Relaxed structures: C2/m TaAs2(20-1) on P4/mbm V3B2(201)

4 cells of TaAs2(20-1) on 2 of V3B2(201), with [1-32] along [10-2]; the film is strained by +4.9% and −2.9% in the plane and −0.1% along its normal. The learned potential PET-MAD placed the film on the substrate, for up to three pairs of terminations. DFT then relaxed up to 6 Å on each side of the interface, with the rest of the substrate held and the rest of the film rigid, and the same atoms of each slab alone.

The interface (48 As, 48 B, 24 Ta and 72 V atoms), relaxed in r2SCAN+rVV10:
192
Lattice="0 8.2782 0 -11.3961 0 0 0 0 38.4" pbc="T T F"
B -9.219 2.188 6.884
B -3.521 2.188 6.884
B -10.723 6.328 6.885
B -5.025 6.328 6.885
V -10.308 0.287 7.088
V -4.61 0.287 7.088
V -9.633 4.426 7.087
V -3.935 4.426 7.087
V -11.353 2.614 7.237
V -5.655 2.614 7.237
V -8.592 6.752 7.238
V -2.894 6.752 7.238
V -7.587 0.863 7.634
V -1.889 0.863 7.634
B -7.906 3.068 7.591
B -2.208 3.068 7.591
V -6.66 5.003 7.635
V -0.962 5.003 7.635
B -6.34 7.209 7.592
B -0.642 7.209 7.592
B -10.776 4.132 8.891
B -5.077 4.132 8.891
B -9.167 8.27 8.891
B -3.469 8.27 8.891
V -9.558 2.246 9.087
V -3.86 2.246 9.087
V -10.386 6.385 9.088
V -4.688 6.385 9.088
V -5.7 0.453 9.3
V -0.002 0.453 9.3
V -8.544 4.592 9.3
V -2.846 4.592 9.3
V -6.722 2.784 9.611
V -1.024 2.784 9.611
V -7.523 6.923 9.611
V -1.825 6.923 9.611
B -7.913 0.875 9.797
B -2.215 0.875 9.797
B -6.333 5.014 9.798
B -0.635 5.014 9.798
B -10.769 1.96 10.938
B -5.071 1.96 10.938
B -9.173 6.099 10.938
B -3.475 6.099 10.938
V -9.562 0.047 11.111
V -3.864 0.047 11.111
V -10.381 4.186 11.111
V -4.683 4.186 11.111
V -8.544 2.399 11.4
V -2.846 2.399 11.4
V -5.7 6.537 11.399
V -0.002 6.537 11.399
V -6.715 0.606 11.685
V -1.017 0.606 11.685
V -7.53 4.745 11.685
V -1.832 4.745 11.685
B -6.33 2.83 11.848
B -0.632 2.83 11.848
B -7.915 6.969 11.848
B -2.217 6.969 11.848
B -9.178 3.923 13.009
B -3.484 3.923 13.004
B -10.761 8.062 13.005
B -5.068 8.062 13
V -10.383 2.008 13.17
V -4.688 2.009 13.169
V -9.554 6.148 13.174
V -3.864 6.148 13.163
V -8.549 0.209 13.461
V -2.848 0.218 13.455
V -11.392 4.359 13.455
V -5.699 4.352 13.462
V -1.007 6.708 13.744
V -7.535 2.563 13.758
V -1.837 2.569 13.752
V -6.715 6.7 13.756
B -6.334 0.653 13.914
B -0.629 0.655 13.917
B -7.911 4.789 13.926
B -2.215 4.792 13.909
B -9.187 1.73 15.07
B -3.494 1.75 15.08
B -10.743 5.878 15.088
B -5.063 5.872 15.057
V -9.561 3.956 15.239
V -3.876 3.969 15.229
V -10.369 8.1 15.245
V -4.686 8.104 15.215
V -5.7 2.165 15.545
V -0.007 2.168 15.53
V -2.843 6.31 15.514
V -8.547 6.29 15.578
V -7.541 0.354 15.811
V -1.839 0.406 15.795
V -6.712 4.506 15.836
V -1.008 4.522 15.779
B -7.919 2.594 15.975
B -2.239 2.644 15.983
B -6.332 6.731 15.984
B -0.608 6.778 15.963
B -10.76 3.675 17.1
B -5.069 3.697 17.109
B -3.469 7.825 17.101
V -4.702 5.914 17.231
B -9.214 7.802 17.231
V -9.546 1.741 17.276
V -3.833 1.814 17.317
V -10.388 5.922 17.32
V -5.619 0.01 17.509
V -0.007 0.08 17.621
V -8.538 4.074 17.606
V -2.857 4.195 17.666
V -1.781 6.506 17.738
V -1.126 2.389 17.843
B -7.887 0.342 17.937
B -2.211 0.401 17.928
V -6.798 2.273 17.86
B -0.615 4.58 17.874
V -7.465 6.439 17.899
B -6.295 4.53 18.074
As -8.939 2.378 19.593
As -8.941 5.389 19.647
As -3.457 5.955 19.555
As -2.931 1.056 19.742
As -5.581 3.18 19.702
As -0.288 7.12 19.687
As -6.51 8.265 19.678
As -0.627 3.982 19.785
Ta -9.298 7.992 19.757
Ta -0.322 1.498 20.447
Ta -5.999 5.689 20.366
Ta -3.14 3.495 20.528
Ta -7.235 1.596 21.531
Ta -9.998 3.755 21.549
Ta -4.246 7.724 21.519
Ta -1.474 5.7 21.561
As -4.589 1.974 22.129
As -7.356 4.168 22.051
As -10.232 6.305 22.076
As -1.683 8.241 22.11
As -9.748 1.138 22.245
As -1.189 3.175 22.407
As -4.062 5.212 22.368
As -6.822 7.332 22.362
As -7.365 1.371 24.233
As -10.184 3.44 24.23
As -1.639 5.513 24.244
As -4.501 7.571 24.216
As -1.183 0.441 24.445
As -4.032 2.511 24.445
As -6.881 4.58 24.445
As -9.731 6.65 24.445
Ta -9.975 0.908 25.051
Ta -1.428 2.978 25.051
Ta -4.277 5.047 25.051
Ta -7.126 7.117 25.051
Ta -5.373 0.966 26.149
Ta -8.222 3.035 26.149
Ta -11.071 5.105 26.149
Ta -2.524 7.174 26.149
As -2.771 1.436 26.755
As -5.62 3.506 26.755
As -8.469 5.575 26.755
As -11.318 7.645 26.755
As -8.02 0.499 26.966
As -10.869 2.568 26.966
As -2.322 4.638 26.966
As -5.171 6.707 26.966
As -5.577 0.796 28.834
As -8.426 2.866 28.834
As -11.275 4.935 28.834
As -2.728 7.005 28.834
As -2.249 1.928 29.075
As -5.098 3.997 29.075
As -7.947 6.067 29.075
As -10.796 8.136 29.075
Ta -8.223 0.323 29.699
Ta -11.072 2.393 29.699
Ta -2.525 4.462 29.699
Ta -5.374 6.532 29.699
Ta -3.612 0.426 30.726
Ta -6.461 2.496 30.726
Ta -9.31 4.565 30.726
Ta -0.763 6.635 30.726
As -1.104 0.854 31.436
As -3.953 2.924 31.436
As -6.802 4.994 31.436
As -9.651 7.063 31.436
As -6.212 0.008 31.581
As -9.061 2.078 31.581
As -0.514 4.147 31.581
As -3.363 6.217 31.581

The strained slab of C2/m TaAs2(20-1) alone (48 As and 24 Ta atoms), relaxed in r2SCAN+rVV10:
72
Lattice="0 8.2782 0 -11.3961 0 0 0 0 25.6" pbc="T T F"
As -9.1 1.936 6.809
As -0.553 4.006 6.809
As -3.403 6.075 6.809
As -6.251 8.145 6.809
As -2.83 1.044 6.939
As -5.679 3.114 6.939
As -8.528 5.184 6.938
As -11.378 7.253 6.94
Ta -0.327 1.494 7.644
Ta -3.176 3.563 7.644
Ta -6.025 5.633 7.644
Ta -8.874 7.702 7.644
Ta -7.13 1.573 8.716
Ta -9.978 3.643 8.715
Ta -1.432 5.712 8.715
Ta -4.281 7.782 8.715
As -4.544 2.052 9.278
As -7.393 4.122 9.278
As -10.242 6.191 9.278
As -1.694 8.261 9.278
As -9.762 1.105 9.536
As -1.214 3.175 9.536
As -4.064 5.244 9.536
As -6.913 7.314 9.536
As -7.345 1.376 11.428
As -10.194 3.446 11.428
As -1.647 5.515 11.428
As -4.496 7.585 11.428
As -1.198 0.447 11.65
As -4.047 2.516 11.65
As -6.896 4.586 11.65
As -9.745 6.655 11.65
Ta -9.99 0.914 12.256
Ta -1.443 2.983 12.256
Ta -4.292 5.053 12.256
Ta -7.141 7.122 12.256
Ta -5.388 0.971 13.355
Ta -8.237 3.041 13.355
Ta -11.086 5.11 13.355
Ta -2.539 7.18 13.355
As -2.785 1.442 13.96
As -5.634 3.511 13.96
As -8.483 5.581 13.96
As -11.332 7.65 13.96
As -8.035 0.504 14.172
As -10.884 2.574 14.172
As -2.337 4.643 14.172
As -5.186 6.713 14.172
As -5.591 0.802 16.039
As -8.441 2.871 16.039
As -11.29 4.941 16.039
As -2.742 7.011 16.039
As -2.263 1.933 16.28
As -5.112 4.003 16.28
As -7.961 6.072 16.28
As -10.81 8.142 16.28
Ta -8.238 0.329 16.905
Ta -11.087 2.398 16.905
Ta -2.54 4.468 16.905
Ta -5.389 6.537 16.905
Ta -3.626 0.432 17.931
Ta -6.475 2.501 17.931
Ta -9.324 4.571 17.931
Ta -0.777 6.641 17.931
As -1.119 0.86 18.641
As -3.967 2.93 18.641
As -6.816 4.999 18.641
As -9.666 7.069 18.641
As -6.227 0.014 18.787
As -9.076 2.083 18.787
As -0.529 4.153 18.787
As -3.378 6.222 18.787
